Relaxed structures from a DFT study of Si in place of Ga at the 180° domain wall on (21-30) in wurtzite GaN

They can include metastable forms and reference structures, such as a clean host or a free molecule. Learned potentials proposed many of the starting structures, and made any amorphous part.

The defect with the wall at one place (Ga107N108Si, charge +1), relaxed in r2SCAN+rVV10:
216
Lattice="10.3488 0 0 0 8.4054 0 -0.0001 2.9988 28.1843" pbc="T T T"
N 2.782 0.242 0.392
N 7.957 0.243 0.393
Ga 4.757 0.259 0.399
Ga 9.932 0.259 0.4
N 0.194 2.031 0.746
Ga 2.17 2.013 0.745
N 5.369 2.03 0.745
Ga 7.345 2.013 0.746
N 2.777 5.655 1.444
N 7.952 5.656 1.445
Ga 4.757 5.661 1.453
Ga 9.932 5.66 1.455
Ga 2.149 7.442 1.75
Ga 7.324 7.442 1.75
N 0.21 7.452 1.766
N 5.384 7.451 1.764
N 2.793 2.65 2.46
Ga 4.735 2.649 2.45
N 7.968 2.65 2.46
Ga 9.91 2.649 2.452
N 0.206 4.442 2.814
Ga 2.15 4.447 2.796
N 5.381 4.442 2.809
Ga 7.325 4.447 2.796
N 2.788 8.051 3.495
Ga 4.736 8.055 3.496
N 7.963 8.051 3.495
Ga 9.91 8.055 3.498
Ga 2.151 1.444 3.841
N 5.377 1.448 3.846
Ga 7.325 1.444 3.841
N 0.202 1.449 3.85
N 2.789 5.045 4.542
Ga 4.737 5.047 4.537
N 7.964 5.046 4.542
Ga 9.911 5.047 4.543
N 0.202 6.849 4.888
Ga 2.153 6.849 4.875
N 5.377 6.849 4.883
Ga 7.327 6.849 4.875
N 2.789 2.046 5.581
Ga 4.739 2.046 5.572
N 7.964 2.046 5.581
Ga 9.913 2.047 5.577
N 0.202 3.848 5.942
Ga 2.152 3.847 5.922
N 5.377 3.847 5.93
Ga 7.327 3.848 5.92
N 2.789 7.448 6.62
Ga 4.739 7.449 6.61
N 7.964 7.449 6.62
Ga 9.913 7.45 6.614
N 0.202 0.846 6.976
Ga 2.152 0.844 6.957
N 5.377 0.845 6.967
Ga 7.325 0.844 6.957
N 2.787 4.447 7.668
Ga 4.737 4.448 7.654
N 7.965 4.447 7.667
Ga 9.913 4.449 7.668
N 5.376 6.249 8.008
Ga 7.325 6.25 7.996
N 0.202 6.254 8.018
Ga 2.152 6.25 7.998
N 2.789 1.444 8.701
Ga 4.738 1.444 8.69
N 7.962 1.445 8.703
Ga 9.909 1.446 8.698
Ga 2.154 3.242 9.04
Ga 7.322 3.245 9.036
N 0.202 3.242 9.08
N 5.373 3.245 9.05
Ga 4.737 6.85 9.73
N 2.787 6.851 9.744
N 7.964 6.851 9.743
Ga 9.912 6.859 9.737
Ga 7.321 8.65 10.077
N 0.202 8.669 10.113
Ga 2.154 8.653 10.079
N 5.373 8.651 10.091
N 2.78 3.836 10.792
Ga 4.741 3.84 10.776
N 7.966 3.848 10.783
Ga 9.904 3.857 10.787
N 0.206 5.645 11.127
Ga 2.156 5.646 11.115
N 5.37 5.644 11.125
Ga 7.317 5.649 11.113
N 7.967 9.247 11.826
Ga 9.907 9.235 11.841
N 2.779 9.258 11.827
Ga 4.742 9.251 11.818
Ga 7.345 2.641 12.148
Ga 2.154 2.649 12.174
N 5.404 2.646 12.171
N 0.152 2.688 12.31
Ga 9.904 6.227 12.839
N 2.781 6.233 12.864
Ga 4.741 6.239 12.854
N 7.966 6.242 12.853
N 0.208 8.017 13.212
Ga 2.159 8.037 13.198
N 5.37 8.04 13.203
Ga 7.314 8.04 13.198
N 2.817 3.249 13.89
Ga 4.756 3.242 13.896
Si 9.916 3.238 13.899
N 8.133 3.251 13.892
N 0.159 4.888 14.209
Ga 2.153 5.022 14.238
N 5.41 5.029 14.235
Ga 7.346 5.05 14.245
N 7.979 8.649 14.928
N 2.795 8.659 14.929
Ga 4.746 8.66 14.943
Ga 9.908 8.661 14.923
N 0.148 2.131 15.137
Ga 2.187 2.042 15.23
N 5.404 2.039 15.236
Ga 7.377 2.033 15.25
N 2.77 5.653 15.933
Ga 4.762 5.672 15.945
N 7.965 5.668 15.944
Ga 9.93 5.674 15.944
Ga 2.186 7.433 16.292
N 5.366 7.445 16.293
Ga 7.343 7.437 16.297
N 0.206 7.452 16.262
N 2.211 2.635 17.058
Ga 0.251 2.679 17.077
Ga 5.447 2.66 17.09
N 7.423 2.653 17.077
Ga 2.842 4.407 17.435
N 4.816 4.425 17.425
Ga 8.022 4.423 17.447
N 10.001 4.442 17.425
Ga 0.263 8.054 18.136
N 2.239 8.05 18.121
Ga 5.431 8.06 18.147
N 7.412 8.058 18.127
Ga 2.864 9.838 18.436
Ga 8.042 9.842 18.444
N 4.804 9.854 18.436
N 9.983 9.851 18.412
N 2.224 5.046 19.136
Ga 5.451 5.048 19.144
Ga 0.284 5.052 19.148
N 7.394 5.054 19.142
Ga 2.867 6.844 19.489
N 4.808 6.841 19.489
N 9.983 6.844 19.482
Ga 8.038 6.85 19.492
N 2.227 10.448 20.165
Ga 0.28 10.453 20.178
Ga 5.453 10.453 20.189
N 7.402 10.451 20.172
Ga 2.866 3.841 20.534
N 4.814 3.846 20.524
Ga 8.038 3.844 20.535
N 9.987 3.846 20.518
Ga 0.279 7.448 21.23
N 2.226 7.444 21.216
Ga 5.453 7.447 21.233
N 7.401 7.447 21.22
Ga 2.862 9.247 21.566
N 4.812 9.249 21.561
Ga 8.036 9.249 21.57
N 9.988 9.251 21.553
Ga 0.276 4.443 22.265
N 2.225 4.444 22.255
Ga 5.451 4.444 22.267
N 7.4 4.446 22.258
Ga 2.863 6.245 22.612
N 4.812 6.245 22.607
Ga 8.038 6.246 22.614
N 9.987 6.245 22.603
Ga 0.275 9.848 23.304
N 2.225 9.847 23.296
Ga 5.449 9.848 23.308
N 7.4 9.848 23.3
Ga 2.865 3.243 23.647
N 4.813 3.245 23.646
Ga 8.04 3.244 23.648
N 9.987 3.245 23.644
Ga 0.277 6.847 24.344
N 2.226 6.842 24.34
Ga 5.452 6.847 24.346
N 7.4 6.843 24.341
Ga 2.866 8.642 24.686
N 4.814 8.646 24.689
Ga 8.041 8.642 24.687
N 9.988 8.646 24.686
Ga 0.278 3.844 25.389
N 2.221 3.848 25.376
Ga 5.452 3.844 25.39
N 7.396 3.849 25.377
Ga 2.867 5.642 25.735
N 4.809 5.641 25.727
Ga 8.042 5.642 25.736
N 9.984 5.641 25.726
N 2.218 9.245 26.42
N 7.393 9.245 26.421
Ga 0.279 9.254 26.434
Ga 5.453 9.254 26.435
Ga 2.845 11.035 26.732
N 4.825 11.04 26.741
Ga 8.02 11.036 26.733
N 10 11.041 26.741
Ga 0.258 6.278 27.441
N 2.234 6.26 27.441
Ga 5.432 6.278 27.441
N 7.409 6.261 27.442
Ga 2.845 8.032 27.785
N 4.82 8.049 27.793
Ga 8.02 8.032 27.787
N 9.996 8.049 27.794

The defect with the wall at one place (Ga107N108Si, charge +1), relaxed in r2SCAN+rVV10:
216
Lattice="10.3488 0 0 0 8.4054 0 -0.0001 2.9988 28.1843" pbc="T T T"
N 2.783 0.242 0.393
N 7.958 0.242 0.393
Ga 4.758 0.259 0.4
Ga 9.933 0.259 0.4
N 0.195 2.031 0.746
Ga 2.171 2.013 0.745
N 5.37 2.031 0.745
Ga 7.346 2.013 0.745
N 2.778 5.655 1.445
N 7.953 5.655 1.445
Ga 4.758 5.66 1.454
Ga 9.933 5.66 1.455
Ga 2.15 7.442 1.75
Ga 7.324 7.442 1.75
N 0.21 7.452 1.766
N 5.385 7.451 1.764
Ga 4.735 2.649 2.45
N 2.793 2.65 2.46
N 7.968 2.65 2.46
Ga 9.91 2.649 2.452
N 0.206 4.442 2.814
Ga 2.15 4.446 2.797
N 5.381 4.442 2.81
Ga 7.325 4.447 2.796
N 2.788 8.051 3.495
Ga 4.736 8.055 3.496
N 7.963 8.051 3.495
Ga 9.91 8.055 3.498
N 0.202 1.449 3.849
Ga 2.15 1.444 3.841
N 5.376 1.448 3.845
Ga 7.325 1.444 3.84
N 2.788 5.045 4.542
Ga 4.736 5.047 4.538
N 7.963 5.045 4.541
Ga 9.911 5.047 4.543
N 0.202 6.849 4.888
Ga 2.152 6.848 4.875
N 5.376 6.849 4.883
Ga 7.326 6.848 4.875
N 2.788 2.046 5.58
Ga 4.737 2.046 5.572
N 7.963 2.046 5.58
Ga 9.912 2.047 5.576
N 0.201 3.848 5.942
Ga 2.151 3.847 5.922
N 5.376 3.847 5.93
Ga 7.325 3.847 5.92
N 2.788 7.448 6.62
Ga 4.737 7.449 6.61
N 7.962 7.449 6.62
Ga 9.911 7.45 6.613
N 0.2 0.846 6.975
Ga 2.15 0.844 6.956
N 5.375 0.845 6.966
Ga 7.323 0.844 6.956
N 2.785 4.447 7.668
Ga 4.735 4.448 7.654
N 7.963 4.447 7.666
Ga 9.911 4.449 7.667
Ga 2.15 6.25 7.998
N 5.374 6.249 8.008
Ga 7.323 6.249 7.996
N 0.2 6.254 8.017
N 2.786 1.444 8.7
Ga 4.736 1.444 8.688
N 7.959 1.445 8.702
Ga 9.906 1.446 8.696
Ga 2.151 3.243 9.041
Ga 7.319 3.245 9.036
N 0.2 3.242 9.08
N 5.371 3.246 9.052
Ga 4.734 6.849 9.73
N 2.784 6.85 9.744
N 7.961 6.85 9.743
Ga 9.909 6.858 9.737
Ga 7.318 8.65 10.074
N 0.199 8.669 10.11
Ga 2.15 8.653 10.077
N 5.37 8.651 10.089
N 2.777 3.837 10.792
Ga 4.738 3.841 10.777
N 7.962 3.847 10.783
Ga 9.901 3.858 10.786
N 0.203 5.646 11.128
Ga 2.153 5.647 11.116
N 5.367 5.645 11.126
Ga 7.313 5.649 11.113
N 7.963 9.246 11.822
Ga 9.902 9.235 11.835
N 2.775 9.258 11.822
Ga 4.736 9.251 11.813
Ga 2.152 2.648 12.177
N 5.4 2.644 12.174
Ga 7.344 2.64 12.151
N 0.148 2.685 12.309
Ga 9.902 6.225 12.843
N 2.777 6.236 12.867
Ga 4.739 6.238 12.858
N 7.962 6.245 12.856
N 0.203 8.019 13.207
Ga 2.154 8.042 13.196
N 5.364 8.045 13.2
Ga 7.309 8.044 13.194
N 2.806 3.241 13.893
Ga 4.749 3.245 13.892
N 8.125 3.244 13.892
Si 9.91 3.243 13.89
N 0.149 4.891 14.21
Ga 2.15 5.021 14.232
N 5.402 5.032 14.239
Ga 7.343 5.047 14.238
N 2.784 8.668 14.925
Ga 4.739 8.655 14.937
N 7.967 8.655 14.922
Ga 9.9 8.651 14.915
N 0.153 2.137 15.152
N 5.406 2.046 15.267
Ga 7.343 2.038 15.29
Ga 2.149 2.054 15.269
N 2.789 5.639 15.952
N 7.974 5.646 15.967
Ga 9.904 5.648 15.987
Ga 4.739 5.651 15.979
N 0.198 7.442 16.252
Ga 2.183 7.436 16.277
N 5.36 7.44 16.284
Ga 7.339 7.438 16.283
N 2.767 2.652 16.973
Ga 4.759 2.676 16.986
N 7.961 2.67 16.98
Ga 9.925 2.703 16.976
Ga 2.182 4.432 17.338
N 5.362 4.448 17.336
Ga 7.336 4.436 17.34
N 0.206 4.456 17.326
N 2.236 8.039 18.111
N 7.412 8.049 18.114
Ga 0.265 8.055 18.122
Ga 5.434 8.063 18.135
N 10.012 9.838 18.431
Ga 2.848 9.81 18.477
N 4.822 9.836 18.464
Ga 8.028 9.816 18.475
Ga 0.267 5.061 19.189
N 2.245 5.052 19.166
Ga 5.433 5.06 19.192
N 7.414 5.056 19.167
Ga 2.871 6.839 19.486
Ga 8.042 6.842 19.484
N 4.809 6.851 19.488
N 9.983 6.851 19.478
Ga 0.286 10.451 20.171
N 2.226 10.45 20.177
Ga 5.459 10.451 20.183
N 7.404 10.453 20.175
Ga 2.87 3.841 20.53
N 4.813 3.838 20.531
Ga 8.043 3.845 20.528
N 9.987 3.838 20.522
N 2.23 7.448 21.214
N 7.405 7.449 21.215
Ga 0.284 7.453 21.229
Ga 5.458 7.453 21.234
Ga 2.869 9.246 21.575
Ga 8.043 9.247 21.574
N 4.818 9.252 21.566
N 9.992 9.254 21.555
Ga 0.282 4.442 22.269
N 2.229 4.442 22.257
Ga 5.457 4.444 22.274
N 7.405 4.443 22.258
Ga 2.866 6.245 22.609
N 4.816 6.245 22.605
Ga 8.04 6.246 22.609
N 9.991 6.245 22.6
Ga 0.278 9.849 23.305
N 2.229 9.848 23.3
Ga 5.453 9.849 23.311
N 7.404 9.848 23.301
Ga 2.869 3.244 23.649
N 4.816 3.245 23.649
Ga 8.043 3.245 23.649
N 9.991 3.245 23.645
Ga 0.28 6.847 24.342
N 2.229 6.842 24.338
Ga 5.455 6.847 24.345
N 7.404 6.843 24.339
Ga 2.869 8.641 24.688
N 4.817 8.646 24.691
Ga 8.044 8.642 24.688
N 9.991 8.646 24.687
Ga 0.281 3.844 25.39
N 2.224 3.849 25.378
Ga 5.455 3.844 25.392
N 7.399 3.849 25.378
Ga 2.869 5.642 25.735
N 4.812 5.641 25.727
Ga 8.044 5.642 25.735
N 9.987 5.641 25.725
N 2.22 9.244 26.421
N 7.395 9.245 26.421
Ga 0.281 9.254 26.434
Ga 5.456 9.254 26.436
Ga 2.847 11.035 26.733
N 4.827 11.04 26.743
Ga 8.022 11.035 26.733
N 10.002 11.04 26.742
Ga 0.259 6.278 27.44
N 2.236 6.26 27.441
Ga 5.434 6.279 27.441
N 7.411 6.26 27.441
Ga 2.847 8.031 27.786
N 4.822 8.049 27.794
Ga 8.022 8.032 27.786
N 9.997 8.049 27.794
